Relaxed structures: Fdd2 PtF4(010) on P3221 SiO2(10-10)

2 cells of PtF4(010) on 2 of SiO2(10-10), with [101] along [0001]; the film is strained by +3.4% and −0.8% in the plane and −0.9% along its normal. The learned potential PET-MAD placed the film on the substrate, for up to three pairs of terminations. DFT then relaxed up to 6 Å on each side of the interface, with the rest of the substrate held and the rest of the film rigid, and the same atoms of each slab alone.

The interface (64 F, 60 O, 16 Pt and 30 Si atoms), relaxed in r2SCAN+rVV10:
170
Lattice="0 5.3827 0 -9.748 0 0 0 0 56" pbc="T T F"
O -5.275 4.505 7.525
O -0.401 4.505 7.525
Si -4.905 3.753 8.777
Si -0.031 3.753 8.777
O -5.613 2.419 9.319
O -0.739 2.419 9.319
O -8.673 4.196 9.873
O -3.799 4.196 9.873
O -7.62 1.178 10.463
O -2.746 1.178 10.463
Si -6.153 1.794 10.708
Si -1.279 1.794 10.708
Si -8.588 5.38 10.984
Si -3.714 5.38 10.984
O -5.193 0.599 11.215
O -0.319 0.599 11.215
O -6.186 2.972 11.811
O -1.312 2.972 11.811
O -8.052 4.76 12.368
O -3.178 4.76 12.368
Si -7.129 3.579 12.971
Si -2.255 3.579 12.971
O -8.072 2.396 13.535
O -3.198 2.396 13.535
O -6.204 4.193 14.136
O -1.33 4.193 14.136
O -5.219 1.19 14.704
O -0.345 1.19 14.704
Si -8.616 1.794 14.93
Si -3.742 1.794 14.93
Si -6.179 0 15.23
Si -1.305 0 15.23
O -7.656 0.604 15.456
O -2.782 0.604 15.456
O -8.641 2.984 16.024
O -3.767 2.984 16.024
O -5.636 4.779 16.622
O -0.762 4.779 16.622
Si -9.575 3.588 17.191
Si -4.701 3.588 17.191
O -5.636 2.398 17.759
O -0.762 2.398 17.759
O -8.641 4.193 18.357
O -3.767 4.193 18.357
O -7.656 1.19 18.925
O -2.782 1.19 18.925
Si -6.179 1.794 19.151
Si -1.305 1.794 19.151
Si -8.616 0 19.451
Si -3.742 0 19.451
O -5.219 0.604 19.677
O -0.345 0.604 19.677
O -6.204 2.984 20.245
O -1.33 2.984 20.245
O -8.073 4.779 20.843
O -3.199 4.779 20.843
Si -7.138 3.588 21.411
Si -2.264 3.588 21.411
O -8.073 2.398 21.98
O -3.199 2.398 21.98
O -6.204 4.193 22.578
O -1.33 4.193 22.578
O -5.219 1.19 23.146
O -0.345 1.19 23.146
Si -8.616 1.794 23.372
Si -3.742 1.794 23.372
Si -6.17 0 23.667
Si -1.301 0.003 23.671
O -7.649 0.605 23.893
O -2.784 0.596 23.887
O -3.797 2.934 24.494
O -8.656 2.96 24.511
O -5.569 4.795 25.035
O -0.719 4.823 25.059
Si -9.597 3.603 25.664
Si -4.659 3.618 25.662
O -0.846 2.483 26.237
O -5.646 2.612 26.426
O -3.525 4.18 26.687
O -8.731 4.223 26.898
O -7.733 1.229 27.137
O -2.84 1.291 27.34
O -5.329 0.31 27.622
Si -6.228 1.669 27.591
Si -3.764 0.045 27.659
Si -1.414 2.02 27.688
Si -8.775 0.185 27.767
O -0.468 0.753 28.116
O -1.403 3.266 28.702
O -6.173 2.241 29.073
F -3.533 4.937 29.219
F -8.155 5.26 29.288
F -8.607 2.608 29.523
F -3.525 2.191 29.624
Pt -7.414 1.448 30.432
Pt -2.511 3.594 30.35
F -1.549 5.182 31.271
F -6.356 0.056 31.494
F -1.5 2.419 31.49
F -6.38 2.741 31.455
F -8.719 0.995 31.739
F -3.721 3.822 31.793
F -3.927 1.068 31.888
F -8.727 3.892 31.86
Pt -2.261 0.987 32.735
Pt -7.096 3.974 32.781
F -0.428 1.055 33.618
F -5.268 3.876 33.678
F -7.638 2.509 33.81
F -2.767 4.981 33.87
F -2.833 2.265 34.148
F -7.694 5.174 34.215
F -5.251 1.117 34.297
F -0.312 3.795 34.275
Pt -4.636 2.685 35.12
Pt -9.51 5.377 35.12
F -1.404 0.436 35.943
F -8.815 1.711 35.942
F -6.278 3.127 35.943
F -3.941 4.402 35.942
F -6.265 0.411 36.712
F -3.93 1.71 36.689
F -1.391 3.103 36.712
F -8.804 4.402 36.689
Pt -9.495 2.682 37.52
Pt -4.621 5.373 37.52
F -7.632 2.375 38.295
F -2.759 5.066 38.295
F -0.22 1.075 38.363
F -5.094 3.766 38.363
F -2.659 2.414 39.043
F -7.533 5.105 39.043
F -5.204 1.017 39.104
F -0.33 3.708 39.104
Pt -7.073 1.34 39.876
Pt -2.199 4.031 39.876
F -1.504 0.365 40.698
F -8.715 1.782 40.698
F -6.378 3.056 40.698
F -3.841 4.473 40.698
F -6.367 0.365 41.445
F -1.493 3.056 41.445
F -3.829 1.757 41.468
F -8.703 4.449 41.468
Pt -2.184 1.336 42.276
Pt -7.058 4.028 42.276
F -7.666 2.453 43.09
F -2.792 5.144 43.09
F -0.39 0.946 43.182
F -5.264 3.637 43.182
F -2.805 2.395 43.791
F -7.679 5.086 43.791
F -5.312 0.977 44.185
F -0.438 3.668 44.185
Pt -4.547 2.633 44.738
Pt -9.421 5.324 44.738
F -8.596 1.708 45.253
F -3.722 4.4 45.253
F -1.23 0.24 45.933
F -6.104 2.932 45.933
F -3.445 1.834 46.153
F -8.319 4.525 46.153
Pt -8.023 2.629 46.978
Pt -3.149 5.321 46.978
F -5 0.016 47.391
F -0.126 2.708 47.391
F -7.71 1.021 47.88
F -2.836 3.713 47.88
F -2.406 0.861 48.413
F -7.28 3.552 48.413

The strained slab of Fdd2 PtF4(010) alone (64 F and 16 Pt atoms), relaxed in r2SCAN+rVV10:
80
Lattice="0 5.3827 0 -9.748 0 0 0 0 33.6" pbc="T T F"
F -4.57 2.309 7.325
F -9.407 5.01 7.332
F -2.022 3.632 7.625
F -6.926 0.927 7.657
F -9.363 2.494 8.328
F -4.513 5.174 8.333
Pt -5.44 1.37 8.682
Pt -0.551 4.069 8.674
F -1.58 0.476 9.031
F -6.467 3.16 9.039
F -3.899 1.988 9.897
F -8.78 4.677 9.917
F -6.384 0.436 10.204
F -1.513 3.133 10.185
Pt -2.219 1.343 10.669
Pt -7.097 4.029 10.678
F -7.819 2.383 11.273
F -2.941 5.082 11.269
F -0.403 0.98 11.469
F -5.277 3.667 11.466
F -5.2 1.078 12.28
F -2.812 2.317 12.296
F -0.329 3.771 12.278
F -7.684 5.003 12.305
Pt -4.653 2.683 13.07
Pt -9.527 5.375 13.07
F -1.421 0.434 13.892
F -8.832 1.709 13.892
F -6.295 3.125 13.892
F -3.958 4.4 13.892
F -3.947 1.708 14.639
F -8.821 4.4 14.639
F -6.282 0.409 14.662
F -1.408 3.101 14.662
Pt -9.512 2.68 15.469
Pt -4.638 5.371 15.469
F -7.649 2.373 16.244
F -2.775 5.064 16.244
F -0.237 1.073 16.312
F -5.111 3.764 16.312
F -2.676 2.412 16.993
F -7.55 5.103 16.993
F -5.22 1.015 17.054
F -0.346 3.706 17.054
Pt -7.09 1.338 17.826
Pt -2.216 4.029 17.826
F -1.521 0.363 18.648
F -8.732 1.78 18.648
F -6.395 3.054 18.648
F -3.858 4.471 18.648
F -6.384 0.363 19.395
F -3.845 1.755 19.418
F -1.51 3.054 19.395
F -8.719 4.446 19.418
Pt -2.201 1.334 20.225
Pt -7.075 4.026 20.225
F -7.682 2.451 21.039
F -2.808 5.142 21.039
F -0.407 0.944 21.131
F -5.281 3.635 21.131
F -2.822 2.393 21.74
F -7.696 5.084 21.74
F -5.328 0.975 22.135
F -0.454 3.666 22.135
Pt -4.563 2.631 22.688
Pt -9.438 5.322 22.688
F -8.612 1.706 23.203
F -3.738 4.398 23.203
F -1.247 0.238 23.882
F -6.121 2.93 23.882
F -3.462 1.832 24.103
F -8.336 4.523 24.103
Pt -8.04 2.627 24.928
Pt -3.166 5.319 24.928
F -5.016 0.014 25.34
F -0.142 2.705 25.34
F -7.727 1.019 25.83
F -2.853 3.711 25.83
F -2.422 0.859 26.363
F -7.296 3.55 26.363

The interface (64 F, 60 O, 16 Pt and 30 Si atoms), relaxed in r2SCAN+rVV10:
170
Lattice="0 5.3827 0 -9.748 0 0 0 0 53.76" pbc="T T F"
O -8.764 3.945 6.851
O -3.89 3.945 6.851
O -6.995 0.761 7.089
O -2.122 0.761 7.089
Si -8.28 5.165 7.64
Si -3.406 5.165 7.64
O -9.342 1.032 7.946
O -4.468 1.032 7.946
Si -5.91 1.584 7.858
Si -1.036 1.584 7.858
O -6.19 2.802 8.802
O -1.316 2.802 8.802
O -7.778 4.863 9.204
O -2.904 4.863 9.204
Si -7.112 3.586 9.9
Si -2.238 3.586 9.9
O -8.122 2.469 10.475
O -3.248 2.469 10.475
O -6.176 4.16 11.086
O -1.302 4.16 11.086
O -5.216 1.18 11.609
O -0.342 1.18 11.609
Si -8.619 1.802 11.854
Si -3.745 1.802 11.854
Si -6.179 0 12.155
Si -1.305 0 12.155
O -7.656 0.604 12.381
O -2.782 0.604 12.381
O -8.641 2.984 12.949
O -3.767 2.984 12.949
O -5.636 4.779 13.547
O -0.762 4.779 13.547
Si -9.575 3.588 14.115
Si -4.701 3.588 14.115
O -5.636 2.398 14.684
O -0.762 2.398 14.684
O -8.641 4.193 15.281
O -3.767 4.193 15.281
O -7.656 1.19 15.85
O -2.782 1.19 15.85
Si -6.179 1.794 16.076
Si -1.305 1.794 16.076
Si -8.616 0 16.376
Si -3.742 0 16.376
O -5.219 0.604 16.602
O -0.345 0.604 16.602
O -6.204 2.984 17.17
O -1.33 2.984 17.17
O -8.073 4.779 17.768
O -3.199 4.779 17.768
Si -7.138 3.588 18.336
Si -2.264 3.588 18.336
O -8.073 2.398 18.905
O -3.199 2.398 18.905
O -6.204 4.193 19.503
O -1.33 4.193 19.503
O -5.219 1.19 20.071
O -0.345 1.19 20.071
Si -8.616 1.794 20.297
Si -3.742 1.794 20.297
Si -6.179 0 20.597
Si -1.305 0 20.597
O -7.656 0.604 20.823
O -2.782 0.604 20.823
O -8.641 2.984 21.391
O -3.767 2.984 21.391
O -5.61 4.807 21.986
O -0.754 4.767 21.988
Si -4.702 3.597 22.548
Si -9.609 3.542 22.558
O -0.819 2.349 23.081
O -5.687 2.462 23.114
O -3.756 4.151 23.722
O -8.742 4.062 23.818
O -7.687 1.065 23.928
O -2.772 1.12 24.273
Si -6.293 1.722 24.402
Si -1.316 1.76 24.5
Si -8.582 5.381 24.735
Si -3.781 5.364 24.792
O -5.261 0.59 24.911
O -0.278 0.644 25.053
O -6.616 2.744 25.6
O -1.442 2.962 25.575
O -7.779 5.016 26.099
O -3.313 4.752 26.206
Si -2.412 3.526 26.731
Si -7.197 3.666 26.772
O -3.239 2.403 27.468
F -5.734 3.814 27.618
F -1.276 4.502 27.55
F -5.677 0.978 27.704
O -8.195 3.118 27.841
F -0.677 2.185 28.223
Pt -4.809 2.307 28.718
Pt -9.724 3.782 28.94
F -3.836 3.777 29.65
F -8.928 0.164 29.758
F -3.936 1.018 29.915
F -6.297 2.251 29.894
F -1.441 4.157 30.07
F -6.176 5.005 30.292
F -8.766 2.968 30.383
F -1.51 1.425 30.54
Pt -4.543 4.745 31.178
Pt -9.541 1.328 31.279
F -7.645 1.414 32.012
F -5.019 3.162 32.053
F -2.739 4.346 32.106
F -0.287 5.189 32.244
F -0.33 2.6 32.71
F -7.534 4.22 32.737
F -5.177 0.327 32.76
F -2.781 1.55 32.787
Pt -7.031 0.442 33.577
Pt -2.157 3.133 33.577
F -8.673 0.883 34.399
F -6.336 2.158 34.399
F -3.799 3.575 34.399
F -1.462 4.849 34.399
F -1.451 2.158 35.146
F -6.325 4.849 35.146
F -3.786 0.859 35.169
F -8.66 3.55 35.169
Pt -2.142 0.438 35.976
Pt -7.016 3.129 35.976
F -0.279 0.131 36.751
F -7.489 1.522 36.819
F -5.153 2.823 36.751
F -2.615 4.213 36.819
F -5.054 0.17 37.5
F -0.18 2.861 37.5
F -2.724 1.465 37.561
F -7.598 4.156 37.561
Pt -4.594 1.787 38.333
Pt -9.468 4.479 38.333
F -8.773 0.812 39.155
F -6.236 2.229 39.155
F -3.899 3.504 39.155
F -1.362 4.92 39.155
F -3.888 0.812 39.901
F -1.349 2.205 39.925
F -8.762 3.503 39.901
F -6.223 4.896 39.925
Pt -9.453 1.784 40.732
Pt -4.579 4.475 40.732
F -0.312 0.209 41.546
F -5.186 2.9 41.546
F -7.659 1.393 41.638
F -2.785 4.084 41.638
F -5.2 0.151 42.247
F -0.326 2.842 42.247
F -2.832 1.424 42.642
F -7.706 4.115 42.642
Pt -6.941 0.389 43.195
Pt -2.067 3.08 43.195
F -6.117 2.156 43.71
F -1.242 4.847 43.71
F -8.499 0.688 44.389
F -3.625 3.379 44.389
F -0.966 2.281 44.61
F -5.84 4.973 44.61
Pt -0.67 0.386 45.435
Pt -5.544 3.077 45.435
F -2.52 0.464 45.847
F -7.394 3.155 45.847
F -5.231 1.469 46.337
F -0.357 4.16 46.337
F -9.674 1.308 46.87
F -4.801 4 46.87
